Relaxed structures: amorphous Zr79Ir21

A learned potential made each cell by melting and quenching, and DFT then relaxed it at 0 K.

A cell of the glass, with its volume free (Ir22Zr82), relaxed in r2SCAN:
104
Lattice="13.0505 0 0 0 13.0505 0 0 0 13.0505" pbc="T T T"
Zr 12.306 7.287 0.022
Ir 4.133 13.006 0.134
Zr 0.732 4.688 0.411
Zr 6.159 8.579 0.494
Zr 3.286 10.072 0.524
Ir 4.25 6.693 0.575
Zr 9.343 7.874 0.639
Ir 8.589 5.276 0.672
Zr 12.18 2.181 0.784
Zr 8.415 10.873 0.837
Zr 2.402 1.974 0.868
Zr 0.876 12.385 1.236
Zr 1.837 7.294 1.571
Zr 5.228 1.886 1.769
Zr 11.013 4.81 1.84
Zr 11.328 10.393 1.911
Zr 5.707 11.504 1.952
Zr 10.009 0.547 2.351
Zr 6.544 6.049 2.381
Zr 8.18 3.29 2.51
Zr 3.666 4.681 2.453
Ir 7.408 0.644 2.598
Zr 4.136 8.744 3.037
Zr 1.166 9.872 3.121
Zr 0.662 4.559 3.413
Zr 7.043 8.81 3.374
Ir 9.554 9.234 3.449
Zr 3.214 12.289 3.385
Ir 12.261 12.573 3.443
Zr 12.259 7.545 3.482
Zr 0.967 1.535 3.604
Zr 9.393 6.558 3.57
Ir 3.668 2.16 3.82
Zr 11.048 2.638 4.218
Zr 8.402 11.704 4.223
Ir 4.837 6.279 4.439
Zr 5.769 0.49 4.733
Zr 5.915 3.711 4.72
Zr 2.23 6.902 4.689
Ir 5.737 10.814 4.712
Ir 8.816 4.294 4.957
Zr 11.263 10.299 5.078
Zr 8.365 1.742 5.381
Ir 2.889 10.301 5.428
Zr 11.581 5.148 5.494
Zr 0.852 11.983 5.542
Zr 2.804 3.886 5.553
Zr 7.264 6.606 5.725
Zr 11.041 0.029 5.889
Zr 4.814 8.528 6.109
Zr 0.7 8.787 6.224
Zr 7.821 9.528 6.211
Zr 0.253 2.607 6.336
Zr 10.617 7.757 6.318
Zr 2.903 0.833 6.431
Zr 4.717 5.335 7.143
Zr 4.881 11.489 7.131
Zr 0.909 5.694 7.314
Zr 7.923 12.593 7.36
Zr 10.495 2.519 7.524
Ir 12.392 10.883 7.543
Zr 5.525 1.968 7.613
Zr 7.818 4.406 7.611
Zr 9.912 10.149 8.288
Zr 2.053 10.82 8.29
Ir 8.902 7.61 8.352
Zr 0.413 0.522 8.54
Zr 2.483 3.084 8.549
Zr 2.911 7.692 8.484
Zr 10.899 5.697 8.571
Zr 6.289 7.516 8.569
Ir 6.968 10.334 8.612
Ir 10.402 12.906 8.593
Ir 3.218 0.14 9.017
Ir 12.602 3.572 9.029
Zr 0.063 8.506 9.139
Zr 7.957 1.72 9.634
Ir 3.422 5.361 9.627
Ir 9.485 3.83 9.782
Zr 5.944 4.085 9.925
Zr 5.832 12.515 9.931
Zr 12.056 11.39 10.232
Zr 4.459 9.797 10.281
Zr 0.727 5.698 10.351
Zr 11.172 1.62 10.505
Zr 10.639 7.956 10.608
Zr 8.788 12 10.655
Zr 8.279 5.961 10.969
Zr 7.672 9.183 10.965
Zr 5.1 6.85 11.136
Zr 4.376 1.768 11.197
Zr 1.07 2.617 11.197
Zr 2.422 12.143 11.334
Zr 2.222 7.995 11.517
Ir 0.079 0.257 11.803
Zr 11.286 4.665 11.792
Ir 10.397 10.063 12.112
Zr 3.323 4.554 12.202
Ir 6.061 11.029 12.248
Zr 9.16 2.87 12.609
Zr 0.328 10.029 12.665
Zr 7.091 0.559 12.751
Zr 6.201 4.205 12.918
Zr 10.847 12.58 12.877

A cell of the glass, with its volume free (Ir20Zr77), relaxed in r2SCAN:
97
Lattice="12.7624 0 0 0 12.7624 0 0 0 12.7624" pbc="T T T"
Zr 6.57 4.287 0.019
Ir 10.747 11.987 0.23
Zr 5.288 12.525 0.34
Zr 11.81 3.959 0.43
Ir 0.227 8.245 0.416
Zr 1.804 2.916 0.546
Zr 3.979 5.514 0.577
Zr 2.903 8.229 0.586
Ir 2.417 0.159 0.814
Ir 9.988 1.929 0.866
Zr 4.497 2.543 1.459
Zr 1.164 5.973 1.717
Zr 12.612 0.703 1.786
Zr 8.9 4.869 1.799
Zr 11.156 9.758 1.784
Zr 7.93 11.172 1.785
Ir 6.122 6.763 1.861
Zr 8.53 7.953 1.92
Zr 7.526 1.86 1.993
Zr 5.306 9.559 2.026
Zr 2.337 10.909 2.441
Zr 11.278 6.365 2.872
Zr 10.099 0.006 2.96
Ir 3.17 4.07 3.239
Zr 2.41 1.215 3.32
Zr 6.07 4.573 3.296
Zr 0.903 8.539 3.313
Zr 10.399 3.001 3.433
Zr 0.534 3.608 3.381
Zr 3.664 6.917 3.431
Zr 4.886 12.3 3.368
Ir 6.745 10.173 4.194
Zr 12.346 11.093 4.376
Ir 7.937 2.931 4.464
Zr 6.632 7.464 4.538
Zr 9.443 9.456 4.49
Zr 5.166 2.118 4.763
Zr 7.679 12.644 4.757
Zr 12.454 1.186 4.911
Zr 9.449 5.624 4.98
Zr 4.063 9.786 4.991
Zr 0.895 6.083 5.156
Ir 11.622 7.968 5.16
Zr 3.905 4.886 5.736
Ir 10.044 11.852 5.793
Zr 2.284 12.173 5.924
Zr 2.101 2.544 5.988
Ir 2.977 7.53 5.986
Zr 9.629 1.902 6.305
Zr 1.024 9.335 6.429
Zr 6.795 4.388 6.544
Zr 5.356 12.239 6.607
Zr 12.048 3.822 6.671
Zr 7.34 9.983 6.828
Ir 6.889 1.689 6.993
Zr 8.519 7.367 6.99
Zr 11.998 12.516 7.327
Zr 5.252 7.33 7.417
Zr 10.706 9.728 7.529
Zr 11.578 6.785 7.579
Zr 4.345 2.257 8.072
Zr 9.437 4.637 8.108
Zr 3.809 9.993 8.23
Zr 8.479 12.473 8.151
Zr 2.042 4.63 8.353
Ir 4.79 4.895 8.489
Zr 1.791 7.56 8.494
Ir 3.133 12.632 8.505
Zr 0.94 1.697 8.653
Zr 1.077 11.014 9.303
Zr 10.393 2.018 9.399
Zr 7.256 2.601 9.509
Ir 8.958 10.186 9.472
Zr 6.427 9.201 9.677
Zr 9.376 7.445 9.823
Zr 5.787 12.373 9.85
Zr 11.897 4.753 9.959
Zr 6.79 5.771 9.963
Zr 11.01 11.799 10.265
Zr 4.034 7.096 10.372
Zr 11.998 8.738 10.399
Ir 1.379 3.251 10.684
Zr 4.08 3.69 10.929
Ir 1.83 8.921 10.877
Zr 2.908 0.689 11.017
Zr 1.362 6.014 11.416
Zr 3.849 10.443 11.383
Zr 9.249 3.975 11.534
Zr 12.286 1.361 11.644
Ir 5.979 1.825 11.637
Zr 8.516 0.488 11.81
Zr 9.321 9.693 12.089
Ir 6.836 10.674 12.066
Ir 8.221 6.623 12.259
Zr 6.028 8.047 12.341
Zr 0.564 10.989 12.425
Zr 10.886 6.767 12.563

A cell of the glass, with its volume free (Ir22Zr81), relaxed in r2SCAN:
103
Lattice="12.9869 0 0 0 12.9869 0 0 0 12.9869" pbc="T T T"
Zr 4.206 11.193 0.057
Zr 10.511 6.761 0.179
Zr 2.768 0.944 0.534
Ir 10.822 2.747 0.629
Ir 11.897 11.322 0.589
Zr 5.016 7.733 0.912
Zr 7.119 12.291 1.024
Zr 8.664 4.391 1.425
Zr 12.385 4.638 1.632
Zr 7.87 7.391 1.625
Zr 1.398 11.322 1.714
Zr 12.943 8.237 1.91
Zr 10.058 9.603 1.933
Zr 10.123 12.872 1.949
Zr 12.889 1.38 2.193
Zr 5.748 1.915 2.218
Zr 2.677 6.601 2.211
Zr 2.387 3.464 2.285
Ir 8.491 1.904 2.462
Zr 5.425 4.912 2.493
Zr 6.896 10.052 2.64
Zr 4.716 12.114 2.91
Zr 3.187 9.381 2.986
Zr 10.386 6.589 3.228
Zr 2.251 0.538 3.735
Zr 10.675 3.513 3.687
Ir 7.699 5.608 3.743
Zr 5.539 7.465 3.924
Zr 12.257 10.951 3.858
Zr 7.449 0.076 4.144
Ir 9.516 11.244 4.233
Zr 0.511 5.872 4.328
Ir 0.866 8.624 4.325
Ir 3.168 5.056 4.408
Zr 8.444 8.709 4.701
Zr 10.754 0.712 4.795
Zr 4.182 2.624 4.787
Zr 7.685 3.167 4.774
Ir 5.358 10.116 4.895
Zr 0.455 2.71 5.053
Zr 2.833 11.02 5.52
Ir 0.389 12.729 5.537
Ir 4.741 12.947 5.456
Zr 3.025 7.586 5.61
Zr 11.281 8.102 5.622
Zr 8.831 6.012 6.071
Zr 5.61 5.299 6.234
Ir 11.736 5.353 6.172
Zr 7.405 11.028 6.425
Zr 10.37 3.143 6.677
Zr 0.469 9.849 6.692
Zr 10.618 10.988 6.659
Zr 2.42 1.002 7.023
Zr 2.574 4.338 6.957
Zr 5.737 8.434 6.989
Zr 5.634 1.729 7.271
Zr 8.987 0.628 7.372
Zr 0.662 6.773 7.609
Ir 8.841 8.509 7.552
Zr 12.182 0.645 7.671
Ir 2.89 9.26 7.774
Zr 7.846 3.842 8.019
Zr 4.704 11.327 8.02
Ir 3.735 6.517 8.105
Zr 12.875 3.733 8.316
Zr 10.43 5.803 8.613
Ir 6.863 12.791 8.614
Zr 11.392 8.808 8.664
Ir 3.543 2.616 8.807
Zr 7.247 6.64 8.817
Zr 1.571 11.703 8.783
Zr 8.807 10.687 9.121
Ir 6.616 9.239 9.52
Zr 5.087 4.639 9.561
Zr 10.466 2.287 9.709
Zr 1.405 8.725 9.95
Zr 11.633 11.624 9.94
Zr 1.078 1.537 10.006
Zr 1.982 5.106 9.95
Zr 6.59 1.962 10.246
Ir 12.438 6.746 10.16
Zr 4.448 7.874 10.286
Ir 9.188 0.101 10.436
Zr 3.804 0.334 10.389
Ir 3.817 10.538 10.518
Zr 9.313 8.019 10.737
Zr 6.445 11.841 10.967
Zr 8.602 4.444 11.094
Zr 11.608 4.372 11.427
Ir 3.645 2.901 11.533
Zr 1.323 11.762 11.746
Zr 6.762 6.404 11.857
Zr 12.166 9.206 11.996
Zr 11.768 0.755 12.213
Zr 9.516 11.136 12.246
Zr 6.945 9.317 12.273
Zr 1.067 3.214 12.478
Zr 3.581 5.343 12.484
Zr 0.665 6.409 12.529
Zr 8.581 1.547 12.587
Ir 5.385 0.854 12.716
Zr 6.061 3.584 12.731
Zr 2.31 8.857 12.86

A cell of the glass, with its volume free (Ir20Zr77), relaxed in r2SCAN:
97
Lattice="12.7674 0 0 0 12.7674 0 0 0 12.7674" pbc="T T T"
Zr 8.892 0.244 0.153
Zr 8.73 8.158 0.294
Zr 3.826 0.879 0.409
Zr 6.544 2.678 0.4
Zr 0.972 11.857 0.438
Zr 3.66 10.381 0.536
Zr 2.307 6.973 0.596
Zr 7.39 5.588 0.723
Zr 9.736 3.203 1.048
Ir 6.36 12.666 1.025
Zr 5.213 7.782 1.053
Ir 0.551 9.246 1.149
Zr 3.445 4.077 1.209
Zr 0.043 4.454 1.203
Ir 1.605 2.202 1.257
Ir 10.537 0.202 2.179
Ir 10.814 8.578 2.207
Zr 10.107 5.946 2.332
Zr 9.117 10.632 2.277
Ir 6.49 9.74 2.366
Zr 2.36 9.614 2.985
Zr 2.198 0.16 3.078
Zr 7.802 0.93 3.1
Zr 12.39 1.847 3.12
Zr 4.861 2.24 3.085
Zr 5.277 5.497 3.062
Zr 0.267 7.044 3.053
Zr 4.951 11.805 3.133
Zr 12.201 10.916 3.158
Zr 7.741 4.011 3.332
Ir 2.936 6.703 3.314
Zr 7.853 7.701 3.287
Ir 9.944 2.752 3.848
Zr 1.776 4.13 3.781
Ir 11.99 4.664 3.997
Zr 4.978 8.583 4.522
Zr 7.426 10.804 4.745
Zr 10.858 8.269 4.941
Zr 10.372 0.088 4.954
Ir 0.453 0.421 5.333
Zr 2.944 1.792 5.539
Zr 1.83 8.271 5.525
Zr 5.858 0.603 5.596
Zr 9.716 5.209 5.565
Zr 6.733 6.263 5.729
Zr 3.09 11.264 5.655
Zr 5.922 3.493 5.803
Zr 3.627 5.452 5.782
Ir 9.854 10.475 6.021
Zr 12.25 2.676 6.248
Zr 8.803 2.381 6.314
Zr 12.674 5.868 6.3
Zr 12.722 10.88 6.429
Ir 5.521 10.407 6.599
Zr 7.899 8.765 6.964
Zr 7.989 12.114 7.366
Ir 4.112 2.645 7.648
Ir 2.302 6.749 7.622
Zr 4.936 7.829 7.628
Zr 10.259 7.072 7.927
Zr 1.673 0.65 8.003
Zr 10.762 0.518 8.072
Zr 0.246 8.469 8.245
Zr 4.642 12.728 8.187
Zr 1.909 4.091 8.283
Zr 10.547 4.171 8.352
Zr 7.833 5.254 8.391
Zr 2.696 10.04 8.447
Zr 6.834 2.103 8.645
Zr 10.524 10.294 8.643
Zr 4.976 4.918 8.651
Zr 5.801 10.182 9.411
Zr 12.553 2.419 9.729
Zr 12.609 5.911 9.916
Zr 0.251 11.742 9.98
Zr 2.872 6.897 10.123
Zr 8.712 8.599 10.059
Zr 8.487 11.756 10.191
Zr 4.004 2.256 10.35
Ir 11.355 8.424 10.541
Zr 6.353 7.23 10.618
Zr 9.28 2.383 10.676
Ir 7.017 3.97 10.717
Zr 3.244 11.791 10.715
Ir 10.761 0.014 10.802
Zr 6.124 0.344 11.085
Zr 9.417 5.688 11.073
Ir 1.609 1.209 11.255
Ir 4.212 8.787 11.304
Zr 1.147 9.205 11.303
Zr 1.806 4.11 11.525
Ir 11.389 4.106 11.664
Zr 4.82 5.17 11.803
Zr 6.71 10.284 12.377
Zr 10.953 10.441 12.376
Zr 11.977 1.517 12.645
Zr 11.865 7.094 12.756

A cell of the glass, with its volume free (Ir22Zr81), relaxed in r2SCAN:
103
Lattice="13.0181 0 0 0 13.0181 0 0 0 13.0181" pbc="T T T"
Zr 8.842 0.357 0.126
Ir 8.734 6.819 0.402
Zr 9.424 9.475 0.474
Ir 5.078 12.714 0.45
Zr 4.195 4.423 0.558
Zr 4.061 10 0.646
Zr 1.834 12.232 0.561
Zr 12.36 10.348 0.953
Zr 12.061 4.215 1.068
Zr 6.871 10.935 1.223
Zr 6.331 7.671 1.32
Zr 12.034 0.671 1.38
Zr 2.801 7.29 1.518
Zr 3.501 1.586 1.722
Zr 1.972 4.406 2.154
Zr 7.2 4.524 2.218
Zr 12.896 7.208 2.428
Zr 6.746 1.018 2.471
Zr 9.714 2.491 2.581
Ir 0.429 2.376 2.707
Zr 9.895 6.374 2.679
Zr 9.588 11.939 2.682
Ir 5.003 3.295 3.046
Zr 1.749 9.957 2.959
Zr 4.226 11.878 3.149
Zr 11.057 9.259 3.526
Ir 12.562 11.478 3.537
Zr 4.573 5.921 3.69
Ir 7.101 6.768 3.745
Zr 8.046 9.245 3.702
Zr 1.586 0.184 3.802
Zr 4.784 9.059 3.79
Ir 6.931 11.789 3.869
Ir 7.644 2.919 4.337
Zr 12.327 4.142 4.32
Zr 11.489 0.747 4.426
Zr 1.753 6.584 4.564
Zr 2.792 3.316 4.81
Zr 4.971 0.977 5.164
Zr 8.317 0.551 5.269
Zr 8.854 5.265 5.312
Zr 11.64 6.855 5.434
Ir 10.241 2.825 5.46
Zr 0.512 9.23 5.579
Zr 5.749 4.104 5.76
Ir 9.161 7.999 5.81
Zr 9.887 11.051 5.779
Ir 3.348 8.259 5.939
Zr 6.281 10.725 6.125
Zr 3.084 10.964 6.052
Zr 6.24 7.42 6.203
Ir 2.56 0.523 6.328
Zr 13.013 11.906 6.295
Ir 1.021 4.617 6.438
Zr 0.44 2.003 6.712
Ir 6.319 1.492 7.272
Zr 3.634 5.811 7.313
Zr 10.638 0.873 7.35
Zr 8.329 3.089 7.493
Zr 11.356 4.013 7.635
Zr 0.769 7.094 7.572
Zr 11.338 9.124 7.645
Ir 8.008 6.006 7.736
Zr 3.551 2.619 7.808
Zr 7.945 12.442 8.226
Zr 8.337 8.954 8.322
Zr 4.063 8.874 8.372
Zr 4.737 12.616 8.415
Ir 5.769 4.37 8.512
Zr 10.573 6.547 8.484
Zr 11.625 11.757 8.934
Zr 1.085 9.742 8.958
Ir 6.254 10.513 9.009
Zr 1.732 12.862 8.997
Zr 1.135 4.593 9.115
Zr 6.106 6.9 9.456
Ir 2.503 7.046 9.739
Zr 12.408 1.838 9.785
Zr 6.341 2.163 9.878
Zr 8.546 4.443 9.978
Ir 1.989 2.331 10.066
Ir 12.736 7.103 10.185
Zr 9.41 1.326 10.38
Zr 4.039 4.479 10.465
Zr 9.156 11.107 10.655
Zr 3.694 10.804 10.789
Zr 11.599 4.623 10.922
Zr 9.085 7.276 10.911
Zr 11.567 9.36 10.86
Ir 1.033 11.238 11.16
Zr 6.497 12.426 11.151
Zr 3.797 1.011 11.479
Zr 6.76 9.21 11.509
Zr 4.092 7.472 11.765
Zr 11.674 12.422 11.828
Zr 6.569 5.503 12.053
Zr 1.34 5.659 12.185
Zr 1.359 8.792 12.177
Ir 11.04 2.208 12.356
Zr 1.136 2.432 12.617
Zr 6.289 2.437 12.862
Zr 9.172 4.138 12.894
Zr 11.549 7.144 12.899

A cell of the glass, with its volume free (Ir20Zr77), relaxed in r2SCAN:
97
Lattice="12.727 0 0 0 12.727 0 0 0 12.727" pbc="T T T"
Zr 5.055 4.688 0.17
Zr 3.423 2.124 0.286
Ir 10.854 4.574 0.277
Zr 0.07 2.068 0.359
Zr 1.725 4.692 0.604
Zr 6.867 7.446 0.65
Zr 9.715 9.304 0.79
Ir 1.773 9.567 0.88
Zr 3.246 7.271 1.018
Zr 0.051 7.492 1.234
Ir 0.501 12.385 1.278
Zr 4.98 9.747 1.353
Zr 9.764 2.45 1.626
Zr 3.067 11.952 1.594
Ir 6.012 12.274 1.654
Zr 6.621 2.235 1.865
Zr 8.727 12.139 1.935
Zr 9.498 6.347 2.071
Ir 6.861 5.344 2.181
Zr 12.07 10.251 2.59
Zr 12.089 4.49 2.676
Zr 7.53 9.588 2.914
Zr 1.613 2.364 2.987
Zr 4.029 4.346 3.047
Ir 1.867 5.941 3.069
Zr 11.701 0.446 3.468
Zr 4.445 1.228 3.465
Zr 5.336 7.43 3.466
Ir 10.095 8.63 3.534
Zr 2.406 9.254 3.45
Ir 4.594 10.948 3.848
Ir 9.164 1.333 3.998
Zr 8.263 3.998 3.988
Zr 12.641 7.371 4.27
Zr 6.896 12.463 4.309
Ir 10.48 5.664 4.481
Zr 2.186 12.372 4.583
Zr 9.499 10.934 4.905
Ir 6.292 2.344 5.037
Zr 8.176 7.164 5.045
Zr 10.986 2.96 5.264
Zr 1.186 4.631 5.364
Zr 3.282 6.888 5.357
Ir 0.494 1.517 5.486
Zr 5.704 4.934 5.544
Zr 0.161 10.479 5.639
Zr 6.062 9.74 5.725
Zr 3.336 2.631 5.815
Zr 10.726 8.495 6.311
Zr 3.092 10.078 6.468
Zr 8.274 1.518 6.732
Zr 4.821 12.677 6.743
Zr 11.166 0.096 6.76
Zr 8.379 4.531 7.051
Zr 11.437 5.536 7.063
Zr 0.91 7.756 7.093
Ir 7.473 11.773 7.067
Zr 6.103 7.28 7.533
Zr 1.636 12.683 7.634
Zr 3.48 5.191 7.755
Zr 5.549 2.919 7.876
Ir 8.788 6.949 7.865
Zr 1.266 3.003 8.014
Zr 8.614 9.675 7.994
Ir 11.428 10.464 8.168
Zr 10.993 2.633 8.381
Ir 0.969 5.631 8.617
Zr 3.441 8.113 8.748
Zr 1.151 10.072 9.129
Zr 5.783 10.16 9.164
Ir 3.636 11.553 9.173
Zr 9.336 0.077 9.251
Zr 11.288 7.853 9.259
Zr 6.485 0.548 9.382
Ir 8.132 2.797 9.536
Zr 3.63 1.493 9.65
Zr 6.358 5.007 9.768
Zr 9.623 5.09 9.783
Zr 12.18 0.067 9.877
Zr 7.99 7.722 10.394
Ir 1.119 2.259 10.626
Zr 3.09 4.356 10.603
Zr 9.928 10.303 10.587
Zr 12.503 4.632 10.7
Zr 1.437 7.257 10.881
Zr 4.862 7.207 11.087
Zr 10.355 2.425 11.245
Ir 5.744 2.673 11.178
Zr 3.352 9.725 11.451
Zr 1.84 12.352 11.487
Zr 10.68 7.033 11.933
Zr 12.48 9.817 11.874
Zr 4.972 12.414 11.891
Zr 7.247 10.528 12.013
Zr 7.852 1.04 12.084
Zr 8.089 4.382 12.458
Zr 10.888 12.338 12.702
